Relaxed structures from a DFT study of an O vacancy near the interface of Al2O3 on GaN(0001)

They can include metastable forms and reference structures, such as a clean host or a free molecule. Learned potentials proposed many of the starting structures, and made any amorphous part.

A reaction's end (Al52Ga75H6N75O78), relaxed in r2SCAN:
286
Lattice="11.4785 0 0 -0.4415 11.47 0 -0.3313 -0.3754 23.6772" pbc="T T T"
N 7.861 5.496 0.032
N 0.793 10.088 0.028
N 8.741 2.457 0.105
N 2.526 4.004 0.087
N 10.955 4.787 0.121
N 6.963 8.55 0.143
N 6.541 0.171 0.225
N 0.339 1.687 0.186
N 4.75 6.262 0.159
N 1.687 7.061 0.244
N 3.905 9.365 0.183
N 10.045 7.83 0.283
N 9.152 10.883 0.28
Ga 5.163 1.483 0.671
Ga 2.162 2.192 0.705
Ga 7.356 3.737 0.671
Ga 2.546 10.626 0.74
Ga 8.302 0.731 0.847
Ga 10.477 3.008 0.763
Ga 4.317 4.468 0.751
Ga 1.226 5.244 0.803
Ga 9.576 6.002 0.8
Ga 6.556 6.748 0.767
Ga 3.485 7.571 0.812
Ga 0.344 8.355 0.824
Ga 5.672 9.825 0.82
Ga 10.966 11.336 0.79
Ga 8.684 9.078 0.881
N 5.196 1.442 2.66
N 2.124 2.201 2.672
N 10.514 2.971 2.714
N 7.405 3.728 2.67
N 4.318 4.489 2.712
N 1.239 5.263 2.743
N 9.622 6.012 2.749
N 6.54 6.783 2.726
N 3.448 7.56 2.749
N 2.551 10.621 2.704
N 10.966 11.372 2.731
N 8.299 0.69 2.772
N 0.366 8.328 2.76
N 8.733 9.086 2.802
N 5.659 9.852 2.756
Ga 3.444 0.934 3.341
Ga 5.651 3.214 3.333
Ga 6.518 0.183 3.361
Ga 0.366 1.695 3.353
Ga 8.739 2.485 3.364
Ga 2.561 3.976 3.363
Ga 10.955 4.748 3.385
Ga 7.85 5.497 3.359
Ga 4.773 6.271 3.358
Ga 1.685 7.043 3.393
Ga 10.072 7.799 3.385
Ga 6.967 8.563 3.401
Ga 3.879 9.353 3.367
Ga 0.807 10.109 3.397
Ga 9.193 10.88 3.388
N 6.535 0.176 5.309
N 3.443 0.932 5.301
N 0.371 1.688 5.31
N 8.762 2.468 5.318
N 5.66 3.221 5.294
N 2.562 3.981 5.322
N 10.967 4.745 5.338
N 7.866 5.511 5.311
N 4.776 6.284 5.311
N 1.685 7.037 5.341
N 10.086 7.8 5.333
N 6.985 8.577 5.342
N 3.883 9.348 5.317
N 0.804 10.099 5.34
N 9.209 10.873 5.333
Ga 8.312 0.673 5.94
Ga 5.206 1.444 5.947
Ga 7.425 3.73 5.95
Ga 4.335 4.498 5.939
Ga 5.652 9.86 5.947
Ga -0.064 -0.088 5.985
Ga 2.126 2.2 5.974
Ga 10.534 2.958 5.97
Ga 1.249 5.257 5.996
Ga 9.631 6.018 5.96
Ga 6.545 6.786 5.955
Ga 3.453 7.56 5.958
Ga 0.367 8.315 5.988
Ga 8.768 9.084 5.962
Ga 2.565 10.623 5.972
N -0.041 -0.098 7.941
N 8.329 0.656 7.885
N 5.203 1.444 7.894
N 2.129 2.201 7.935
N 10.557 2.946 7.928
N 7.44 3.727 7.9
N 4.342 4.512 7.886
N 9.635 6.013 7.909
N 6.558 6.799 7.901
N 3.455 7.565 7.906
N 0.377 8.306 7.942
N 8.795 9.08 7.909
N 5.657 9.866 7.889
N 2.56 10.624 7.92
N 1.253 5.258 7.969
Ga 6.552 0.185 8.519
Ga 8.775 2.435 8.51
Ga 5.657 3.23 8.518
Ga 7.871 5.518 8.546
Ga 4.786 6.298 8.529
Ga 7.007 8.606 8.497
Ga 3.889 9.355 8.543
Ga 3.447 0.927 8.578
Ga 0.387 1.665 8.626
Ga 2.605 3.975 8.568
Ga 10.939 4.744 8.574
Ga 1.711 7.056 8.594
Ga 10.094 7.779 8.578
Ga 0.819 10.078 8.61
Ga 9.227 10.869 8.556
N 8.794 2.426 10.438
N 5.659 3.245 10.447
N 7.028 8.652 10.425
N 6.554 0.218 10.455
N 3.429 0.93 10.54
N 2.641 3.97 10.53
N 10.915 4.74 10.539
N 7.849 5.517 10.512
N 4.807 6.33 10.465
N 10.098 7.745 10.534
N 3.883 9.372 10.473
N 9.261 10.873 10.498
N 0.396 1.634 10.634
N 1.731 7.043 10.579
N 0.832 10.021 10.578
Ga 7.448 3.693 11
Ga 1.278 5.225 11.033
Ga 5.669 9.905 11.033
Ga 5.212 1.469 11.09
Ga 10.516 2.926 11.109
Ga 6.553 6.861 11.053
Ga 8.803 9.105 11.071
Ga 8.329 0.652 11.155
Ga 2.162 2.222 11.235
Ga 4.404 4.578 11.181
Ga 3.516 7.577 11.195
Ga 0.361 8.241 11.248
Ga 2.571 10.611 11.201
Ga 9.571 6.008 11.263
Ga -0.482 11.272 11.283
H 3.235 5.802 12.551
H 8.405 0.563 12.688
O 7.516 3.201 12.808
O 0.933 5.047 12.83
O 6.556 7.424 12.806
H 3.828 7.954 12.751
O 5.065 1.623 12.942
O 5.122 4.542 12.95
O 9.067 8.973 12.91
O 5.394 10.021 12.855
O 1.902 2.543 13.099
O 10.453 2.94 13.068
O 9.008 6.132 13.113
O -0.249 10.738 13.09
O 2.573 10.897 13.089
O 0.214 7.89 13.169
Al 5.892 3.076 13.569
Al 8.131 7.679 13.642
Al 0.479 3.617 13.794
Al 5.314 8.418 13.81
Al 4.244 11.024 13.838
Al 8.857 2.826 13.881
Al 0.802 6.397 13.939
Al 3.98 5.57 14.022
Al 10.561 9.226 14.048
Al 1.14 11.181 14.288
Al 2.738 2.526 14.681
O 8.656 1.308 14.794
O -0.345 5.263 14.849
O 2.353 6.252 14.797
Al 9.294 5.727 14.896
O 4.989 6.828 14.863
O 6.924 8.607 14.856
O 4.214 9.449 14.894
O 3.866 3.927 15.02
O 5.554 0.413 15.097
O 9.596 7.611 15.096
O 0.397 0.797 15.186
O 3.04 0.862 15.239
O 6.561 2.939 15.225
O 8.939 3.99 15.158
O 0.704 9.684 15.231
O 9.413 10.214 15.219
Al 10.133 0.456 15.409
O 1.224 3.193 15.418
Al 7.03 1.148 15.646
O 7.464 5.905 15.595
Al 6.411 7.258 16.048
Al 7.927 9.611 15.967
Al 7.422 4.198 16.266
Al 4.495 0.85 16.51
Al 2.324 6.519 16.536
Al -0.225 5.034 16.639
Al 4.01 9.169 16.585
O 7.266 11.086 16.605
Al 0.557 1.955 16.667
Al 4.3 4.063 16.75
O 2.511 8.25 16.832
O 10.298 1.364 16.901
Al 0.945 9.187 16.895
O 9.656 5.811 16.954
O 0.68 6.432 17.023
Al 9.59 7.602 17.021
O 7.925 8.236 17.084
O 3.806 2.432 17.224
O 6.139 1.445 17.252
O 5.243 8.001 17.263
O 5.898 4.568 17.359
O 10.742 8.914 17.42
O 3.944 10.746 17.438
O -0.133 3.515 17.532
O 3.202 5.291 17.456
O 8.459 3.796 17.757
Al 9.56 2.468 18.047
Al 7.143 0.376 18.121
O 1.507 1.408 18.112
O 1.54 9.89 18.485
Al 9.026 5.355 18.686
O 8.475 1.212 18.802
Al 3.273 2.337 18.928
O 9.683 7.232 18.989
Al 5.047 7.675 19.011
Al 10.25 9.306 19.111
Al 1.515 0.001 19.225
Al 5.874 4.646 19.206
O 2.104 3.692 19.316
O 8.66 10.126 19.341
Al 4.064 10.65 19.339
O 5.881 10.781 19.25
O -0.645 11.025 19.313
Al 0.282 3.479 19.409
Al 2.906 5.337 19.387
O 4.638 6.019 19.439
O 3.729 8.809 19.4
O 10.558 2.19 19.538
O 10.673 4.962 19.451
O 1.665 6.655 19.494
O 3.389 0.625 19.576
O 4.782 3.277 19.649
Al 1.927 8.457 19.647
Al 9.847 0.502 19.691
O 7.52 5.201 19.703
Al -0.208 6.671 19.795
O 6.47 8.084 19.9
Al 7.095 9.671 19.85
O 0.1 8.512 20.065
O 1.57 -0.259 21.139
O 6.721 2.088 21.335
O 0.534 3.639 21.314
O 3.036 5.128 21.304
O 3.957 10.626 21.308
O 9.306 0.62 21.421
Al 5.226 2.938 21.549
O 5.796 4.766 21.521
O 10.776 6.324 21.547
O 2.028 8.669 21.465
O 3.396 2.291 21.555
O 8.956 3.856 21.58
Al 7.595 5.127 21.649
O 7.229 9.743 21.62
Al 3.16 0.466 21.68
O 8.01 6.919 21.712
O 4.82 7.647 21.743
O 10.014 9.263 21.732
Al 0.464 9.601 21.759
Al 8.338 2.131 21.893
Al 2.229 3.644 21.883
Al 10.599 4.529 21.917
Al 6.617 8.061 21.879
Al 4.471 5.898 21.971
Al 3.656 9.009 22.006
Al 9.62 7.525 22.134
Al 8.747 10.469 22.141
H -0.009 1.291 22.842
H 6.245 -0.231 22.881
H 1.351 6.708 22.901
N 5.26 2.864 23.646
N 3.094 0.511 23.65

A reaction's end (Al52Ga75H6N75O78), relaxed in HSE06:
286
Lattice="11.4785 0 0 -0.4415 11.47 0 -0.3313 -0.3754 23.6772" pbc="T T T"
N 7.862 5.492 0.037
N 0.795 10.08 0.035
N 8.742 2.451 0.115
N 2.527 4 0.07
N 10.956 4.777 0.121
N 6.961 8.548 0.147
N 6.539 0.165 0.232
N 0.338 1.68 0.194
N 4.746 6.26 0.172
N 3.902 9.357 0.182
N 1.682 7.055 0.254
N 10.043 7.826 0.291
N 9.155 10.883 0.279
Ga 5.159 1.476 0.671
Ga 2.16 2.189 0.699
Ga 7.354 3.732 0.673
Ga 2.545 10.621 0.74
Ga 10.477 3.001 0.773
Ga 4.311 4.462 0.75
Ga 1.226 5.235 0.801
Ga 9.577 5.995 0.801
Ga 6.556 6.744 0.771
Ga 3.478 7.567 0.821
Ga 0.341 8.35 0.834
Ga 5.666 9.82 0.825
Ga 10.967 11.329 0.798
Ga 8.3 0.723 0.852
Ga 8.682 9.078 0.883
N 5.185 1.431 2.661
N 2.115 2.192 2.669
N 10.503 2.962 2.721
N 7.395 3.719 2.67
N 4.307 4.479 2.709
N 1.229 5.251 2.741
N 9.613 6.004 2.75
N 6.531 6.777 2.728
N 2.541 10.612 2.703
N 10.956 11.363 2.738
N 8.288 0.681 2.776
N 3.437 7.552 2.754
N 0.354 8.32 2.767
N 8.722 9.08 2.804
N 5.647 9.843 2.759
Ga 3.432 0.923 3.344
Ga 5.64 3.205 3.331
Ga 6.507 0.172 3.367
Ga 0.355 1.686 3.357
Ga 8.726 2.475 3.369
Ga 2.55 3.965 3.362
Ga 10.943 4.739 3.388
Ga 7.84 5.488 3.359
Ga 4.763 6.262 3.357
Ga 1.673 7.032 3.395
Ga 10.059 7.792 3.389
Ga 6.955 8.557 3.405
Ga 3.868 9.346 3.372
Ga 0.799 10.1 3.404
Ga 9.181 10.873 3.396
N 6.517 0.161 5.316
N 3.424 0.913 5.303
N 0.349 1.676 5.313
N 8.74 2.455 5.323
N 5.643 3.208 5.29
N 2.541 3.966 5.318
N 10.944 4.732 5.34
N 7.848 5.499 5.309
N 4.759 6.272 5.308
N 1.665 7.023 5.339
N 10.064 7.79 5.337
N 6.965 8.572 5.346
N 3.865 9.336 5.319
N 0.789 10.087 5.347
N 9.188 10.865 5.34
Ga 5.186 1.43 5.944
Ga 4.316 4.483 5.929
Ga 6.529 6.777 5.95
Ga 8.29 0.664 5.954
Ga 2.106 2.182 5.972
Ga 10.51 2.945 5.976
Ga 7.405 3.721 5.952
Ga 1.227 5.243 5.992
Ga 9.61 6.006 5.963
Ga 3.433 7.547 5.955
Ga 0.348 8.301 5.99
Ga 8.746 9.075 5.967
Ga 5.626 9.847 5.964
Ga 2.55 10.603 5.987
Ga -0.525 11.368 5.989
N -0.069 -0.115 7.944
N 8.295 0.651 7.902
N 5.176 1.429 7.887
N 2.099 2.175 7.931
N 10.519 2.931 7.936
N 7.412 3.72 7.903
N 4.315 4.49 7.872
N 9.604 5.999 7.912
N 6.541 6.794 7.891
N 3.427 7.543 7.895
N 0.352 8.287 7.941
N 8.767 9.074 7.914
N 5.616 9.851 7.912
N 2.543 10.59 7.938
N 1.22 5.238 7.96
Ga 6.513 0.175 8.533
Ga 8.736 2.432 8.535
Ga 5.632 3.211 8.504
Ga 2.574 3.955 8.541
Ga 4.766 6.284 8.503
Ga 6.979 8.598 8.502
Ga 3.425 0.902 8.574
Ga 0.351 1.65 8.623
Ga 10.905 4.729 8.572
Ga 7.838 5.51 8.557
Ga 1.691 7.035 8.597
Ga 10.067 7.769 8.572
Ga 3.856 9.304 8.592
Ga 0.791 10.059 8.612
Ga 9.197 10.864 8.565
N 5.629 3.217 10.436
N 4.801 6.29 10.414
N 6.995 8.659 10.431
N 6.497 0.217 10.47
N 3.404 0.895 10.525
N 8.738 2.437 10.472
N 2.605 3.949 10.503
N 10.869 4.723 10.545
N 7.809 5.518 10.526
N 10.06 7.738 10.524
N 3.842 9.281 10.545
N 9.223 10.877 10.511
N 0.347 1.621 10.623
N 1.701 7.002 10.563
N 0.798 9.996 10.577
Ga 7.388 3.698 11.047
Ga 1.225 5.196 10.988
Ga 5.617 9.899 11.038
Ga 5.162 1.472 11.133
Ga 10.472 2.913 11.135
Ga 4.385 4.536 11.063
Ga 6.513 6.874 11.058
Ga 8.777 9.102 11.068
Ga 8.279 0.65 11.16
Ga 2.129 2.186 11.194
Ga 0.338 8.203 11.227
Ga 2.544 10.574 11.202
Ga 9.534 6.008 11.254
Ga -0.506 11.255 11.282
Ga 3.509 7.463 11.358
H 8.313 0.606 12.701
O 1.064 5.001 12.816
O 6.565 7.499 12.819
O 7.308 3.332 12.867
O 4.788 4.731 12.928
O 9.074 8.992 12.906
O 5.321 10.108 12.855
O 4.88 1.753 12.959
O 1.855 2.442 13.043
O 10.393 2.993 13.082
O 9.004 6.151 13.12
O 0.147 7.816 13.138
O -0.253 10.72 13.093
O 2.535 10.931 13.064
H 2.64 8.421 13.492
Al 8.161 7.699 13.644
Al 5.603 3.228 13.749
Al 4.047 6.208 13.68
Al 0.513 3.572 13.77
Al 8.72 2.913 13.888
Al 0.843 6.368 13.896
Al 5.453 8.626 13.88
Al 4.156 11.151 13.898
H 2.16 8.722 13.97
Al 10.565 9.216 14.045
Al 1.127 11.137 14.29
Al 2.813 2.378 14.55
O 2.484 6.218 14.65
O 8.685 1.349 14.763
O -0.284 5.252 14.818
Al 9.349 5.763 14.891
O 5.045 7.051 14.884
O 7.018 8.701 14.86
O 4.152 3.472 14.996
O 4.31 9.588 14.951
O 5.598 0.526 15.075
O 9.602 7.641 15.094
O 3.112 0.726 15.194
O 0.459 0.791 15.199
O 6.688 2.989 15.229
O 8.957 4.064 15.159
O 0.688 9.613 15.215
O 9.469 10.278 15.219
O 1.357 3.151 15.348
Al 10.181 0.533 15.367
Al 7.078 1.213 15.64
O 7.483 5.978 15.658
Al 8.011 9.686 15.976
Al 6.488 7.371 16.087
Al 7.458 4.253 16.277
Al 2.482 6.525 16.399
Al 4.55 0.871 16.528
Al -0.122 5.135 16.617
Al 4.083 9.226 16.617
O 7.3 11.131 16.597
Al 0.637 2.015 16.653
Al 4.338 3.945 16.703
O 10.343 1.511 16.825
O 0.785 6.609 16.771
O 2.632 8.248 16.756
O 9.748 5.847 16.947
Al 0.961 9.004 16.853
Al 9.586 7.619 17.022
O 7.952 8.302 17.088
O 6.188 1.48 17.255
O 3.82 2.366 17.31
O 3.224 5.231 17.34
O 5.309 8.061 17.302
O 5.909 4.521 17.353
O 10.744 8.897 17.425
O 0.06 3.629 17.5
O 4.006 10.781 17.481
O 8.514 3.844 17.756
Al 9.548 2.475 18.034
Al 7.162 0.382 18.114
O 1.508 1.408 18.126
O 1.536 9.82 18.437
Al 9.062 5.369 18.696
O 8.514 1.202 18.779
Al 3.316 2.329 19.002
O 9.68 7.215 18.997
Al 5.063 7.686 19.028
Al 10.283 9.328 19.104
Al 1.546 -0.035 19.176
Al 5.888 4.64 19.181
O 2.154 3.698 19.341
O 5.921 10.796 19.269
O -0.623 11.038 19.292
Al 0.326 3.498 19.369
O 10.704 4.973 19.445
Al 2.921 5.343 19.35
O 4.639 6.016 19.375
O 1.65 6.651 19.419
O 3.739 8.814 19.407
O 8.693 10.129 19.365
Al 4.103 10.651 19.368
O 10.579 2.224 19.483
O 3.391 0.593 19.597
Al 1.932 8.451 19.639
Al 9.885 0.525 19.691
O 4.824 3.273 19.681
O 7.53 5.199 19.699
Al -0.218 6.677 19.824
O 6.481 8.097 19.92
Al 7.125 9.676 19.864
O 0.101 8.506 20.075
O 1.582 -0.3 21.122
O 0.544 3.645 21.296
O 3.045 5.152 21.289
O 3.972 10.613 21.32
O 9.334 0.635 21.417
O 6.739 2.098 21.351
O 3.396 2.285 21.527
O 5.8 4.783 21.532
O 2.034 8.638 21.458
Al 5.246 2.948 21.559
O 8.965 3.857 21.582
Al 7.598 5.127 21.65
O 10.773 6.32 21.558
O 7.251 9.743 21.631
Al 3.156 0.449 21.669
O 8.014 6.918 21.719
O 4.826 7.638 21.738
O 10.03 9.259 21.747
Al 0.476 9.585 21.767
Al 8.349 2.136 21.91
Al 2.24 3.655 21.856
Al 10.608 4.519 21.917
Al 6.625 8.063 21.887
Al 4.474 5.896 21.992
Al 3.656 8.995 22.006
Al 9.619 7.526 22.147
Al 8.768 10.474 22.138
H 6.244 -0.242 22.891
H -0.018 1.284 22.853
H 1.348 6.707 22.913
N 3.092 0.507 23.643
N 5.258 2.86 23.647

A reaction's end (Al52Ga75H6N75O78), relaxed in HSE06:
286
Lattice="11.4785 0 0 -0.4415 11.47 0 -0.3313 -0.3754 23.6772" pbc="T T T"
N 7.861 5.498 0.037
N 0.793 10.089 0.031
N 8.742 2.457 0.112
N 2.526 4.004 0.085
N 10.957 4.787 0.122
N 6.963 8.553 0.145
N 6.542 0.172 0.231
N 0.34 1.688 0.193
N 4.749 6.265 0.161
N 1.687 7.062 0.25
N 3.905 9.366 0.181
N 10.046 7.83 0.281
N 9.154 10.885 0.277
Ga 5.163 1.484 0.674
Ga 2.162 2.193 0.706
Ga 7.357 3.738 0.672
Ga 4.315 4.471 0.75
Ga 2.546 10.627 0.74
Ga 8.304 0.73 0.849
Ga 10.479 3.01 0.767
Ga 1.227 5.245 0.802
Ga 9.578 6.003 0.798
Ga 6.556 6.75 0.766
Ga 3.485 7.573 0.814
Ga 0.344 8.356 0.826
Ga 5.67 9.826 0.821
Ga 10.966 11.337 0.792
Ga 8.686 9.079 0.878
N 5.196 1.443 2.662
N 2.126 2.203 2.674
N 10.515 2.973 2.717
N 7.406 3.729 2.672
N 4.318 4.491 2.711
N 1.24 5.264 2.743
N 9.623 6.014 2.748
N 6.54 6.785 2.726
N 2.551 10.623 2.704
N 10.966 11.374 2.733
N 8.3 0.692 2.774
N 3.448 7.562 2.751
N 0.365 8.33 2.761
N 8.734 9.088 2.8
N 5.659 9.853 2.757
Ga 3.445 0.935 3.342
Ga 5.65 3.217 3.332
Ga 6.519 0.184 3.361
Ga 0.367 1.697 3.354
Ga 8.739 2.486 3.364
Ga 2.562 3.978 3.363
Ga 10.956 4.75 3.385
Ga 7.851 5.499 3.358
Ga 4.774 6.273 3.358
Ga 1.686 7.045 3.393
Ga 10.072 7.801 3.384
Ga 6.968 8.565 3.399
Ga 3.879 9.355 3.368
Ga 0.808 10.111 3.397
Ga 9.193 10.881 3.389
N 6.536 0.179 5.309
N 3.444 0.934 5.301
N 0.372 1.69 5.311
N 8.762 2.47 5.319
N 5.66 3.224 5.293
N 2.563 3.984 5.321
N 10.968 4.748 5.337
N 7.867 5.514 5.31
N 4.777 6.287 5.31
N 1.686 7.04 5.341
N 10.086 7.803 5.333
N 6.986 8.58 5.341
N 3.883 9.351 5.318
N 0.806 10.102 5.34
N 9.21 10.875 5.334
Ga 8.313 0.676 5.94
Ga 5.207 1.446 5.946
Ga 7.425 3.734 5.946
Ga 4.335 4.5 5.938
Ga 5.653 9.863 5.947
Ga -0.063 -0.086 5.985
Ga 2.127 2.202 5.974
Ga 10.536 2.961 5.969
Ga 1.25 5.26 5.994
Ga 9.633 6.02 5.959
Ga 6.546 6.789 5.952
Ga 3.454 7.562 5.958
Ga 0.368 8.317 5.987
Ga 8.768 9.086 5.961
Ga 2.566 10.626 5.972
N -0.04 -0.095 7.941
N 8.33 0.66 7.885
N 5.204 1.447 7.894
N 2.13 2.204 7.935
N 10.559 2.95 7.926
N 7.441 3.732 7.896
N 4.342 4.514 7.884
N 9.638 6.016 7.908
N 6.56 6.803 7.899
N 3.456 7.568 7.906
N 0.378 8.31 7.941
N 8.796 9.083 7.909
N 5.658 9.869 7.888
N 2.561 10.627 7.92
N 1.254 5.261 7.967
Ga 6.552 0.188 8.518
Ga 8.776 2.441 8.504
Ga 5.659 3.234 8.513
Ga 7.874 5.522 8.542
Ga 4.788 6.3 8.526
Ga 7.008 8.609 8.496
Ga 3.89 9.358 8.541
Ga 3.448 0.931 8.579
Ga 0.388 1.669 8.623
Ga 2.605 3.979 8.567
Ga 10.941 4.747 8.573
Ga 1.711 7.059 8.591
Ga 10.096 7.783 8.576
Ga 0.82 10.081 8.609
Ga 9.228 10.872 8.554
N 8.796 2.435 10.431
N 5.662 3.251 10.441
N 7.03 8.656 10.424
N 6.553 0.22 10.455
N 3.43 0.935 10.541
N 2.642 3.975 10.529
N 10.918 4.744 10.538
N 7.852 5.521 10.507
N 4.81 6.33 10.462
N 10.1 7.748 10.532
N 3.883 9.376 10.471
N 9.262 10.875 10.497
N 0.395 1.638 10.632
N 1.732 7.045 10.576
N 0.835 10.023 10.578
Ga 7.449 3.698 10.994
Ga 1.281 5.229 11.038
Ga 6.557 6.865 11.05
Ga 5.669 9.906 11.033
Ga 8.331 0.661 11.141
Ga 5.214 1.477 11.091
Ga 10.517 2.931 11.107
Ga 8.805 9.106 11.069
Ga 2.161 2.227 11.232
Ga 4.407 4.578 11.175
Ga 3.52 7.579 11.183
Ga 0.363 8.242 11.247
Ga 2.573 10.617 11.202
Ga 9.572 6.012 11.259
Ga -0.479 11.275 11.278
H 3.219 5.807 12.559
H 8.413 0.595 12.681
H 3.836 7.94 12.748
O 7.516 3.219 12.803
O 0.927 5.048 12.833
O 6.571 7.424 12.802
O 5.069 1.653 12.93
O 5.107 4.547 12.949
O 9.076 8.973 12.908
O 5.391 10.005 12.855
O 1.899 2.548 13.098
O 10.448 2.945 13.065
O 9.016 6.136 13.112
O -0.239 10.74 13.087
O 2.577 10.891 13.097
O 0.218 7.89 13.171
Al 5.893 3.089 13.563
Al 8.144 7.679 13.643
Al 0.475 3.616 13.792
Al 5.325 8.4 13.807
Al 8.85 2.829 13.878
Al 0.8 6.396 13.944
Al 4.239 10.978 13.851
Al 3.974 5.57 14.025
Al 10.569 9.233 14.042
Al 1.138 11.183 14.294
Al 2.732 2.528 14.68
O 8.653 1.308 14.788
O 2.348 6.251 14.806
O -0.347 5.266 14.853
Al 9.29 5.728 14.898
O 4.995 6.823 14.857
O 6.931 8.599 14.853
O 4.222 9.427 14.9
O 3.861 3.925 15.028
O 5.538 0.41 15.084
O 9.585 7.609 15.099
O 0.391 0.795 15.187
O 3.026 0.868 15.248
O 6.565 2.936 15.217
O 8.936 3.991 15.155
O 0.701 9.687 15.236
O 9.418 10.215 15.213
Al 10.128 0.458 15.407
O 1.215 3.189 15.414
Al 7.02 1.141 15.628
O 7.461 5.901 15.606
Al 6.414 7.258 16.045
Al 7.938 9.602 15.956
Al 7.423 4.194 16.266
Al 4.489 0.846 16.505
Al 2.317 6.511 16.544
Al -0.231 5.03 16.64
Al 4.008 9.156 16.591
O 7.266 11.077 16.581
Al 0.555 1.952 16.667
Al 4.297 4.056 16.757
O 2.504 8.244 16.833
O 10.298 1.368 16.894
Al 0.939 9.18 16.896
O 9.652 5.806 16.955
O 0.676 6.423 17.029
Al 9.584 7.595 17.026
O 7.924 8.238 17.081
O 6.139 1.428 17.233
O 3.809 2.425 17.235
O 5.241 7.99 17.265
O 5.896 4.554 17.364
O 10.738 8.907 17.422
O 3.94 10.739 17.433
O -0.132 3.513 17.532
O 3.201 5.287 17.463
O 8.461 3.792 17.757
Al 9.559 2.463 18.042
Al 7.146 0.36 18.098
O 1.497 1.409 18.12
O 1.532 9.885 18.484
Al 9.028 5.346 18.688
O 8.475 1.197 18.785
Al 3.276 2.337 18.939
O 9.683 7.221 18.986
Al 5.044 7.675 19.015
Al 10.254 9.307 19.112
Al 1.513 -0.001 19.225
Al 5.873 4.645 19.209
O 5.882 10.776 19.238
O 2.105 3.688 19.328
Al 4.061 10.647 19.333
O -0.648 11.024 19.319
Al 0.281 3.472 19.406
Al 2.907 5.334 19.391
O 4.638 6.018 19.441
O 3.724 8.809 19.397
O 8.663 10.12 19.353
O 10.547 2.189 19.535
O 10.673 4.955 19.453
O 1.664 6.654 19.497
O 3.386 0.621 19.573
Al 1.922 8.455 19.647
Al 9.841 0.5 19.69
O 4.782 3.28 19.657
O 7.521 5.193 19.706
Al -0.211 6.665 19.791
O 6.462 8.091 19.907
Al 7.094 9.674 19.855
O 0.096 8.506 20.067
O 1.571 -0.262 21.138
O 6.723 2.102 21.346
O 0.533 3.636 21.314
O 3.04 5.126 21.306
O 3.954 10.624 21.303
O 9.297 0.621 21.419
O 5.796 4.77 21.526
O 10.77 6.321 21.543
O 2.025 8.671 21.462
O 3.397 2.287 21.553
Al 5.227 2.945 21.557
O 8.956 3.857 21.589
O 7.23 9.742 21.622
Al 3.159 0.462 21.678
Al 7.595 5.125 21.653
O 8.007 6.919 21.714
O 4.817 7.648 21.745
O 10.018 9.262 21.736
Al 0.464 9.602 21.761
Al 8.336 2.134 21.902
Al 2.23 3.642 21.877
Al 10.599 4.528 21.916
Al 6.615 8.061 21.882
Al 4.472 5.899 21.973
Al 3.652 9.01 22.003
Al 9.618 7.524 22.133
Al 8.748 10.467 22.137
H 6.247 -0.232 22.889
H -0.01 1.293 22.851
H 1.35 6.711 22.909
N 3.095 0.512 23.652
N 5.259 2.866 23.652
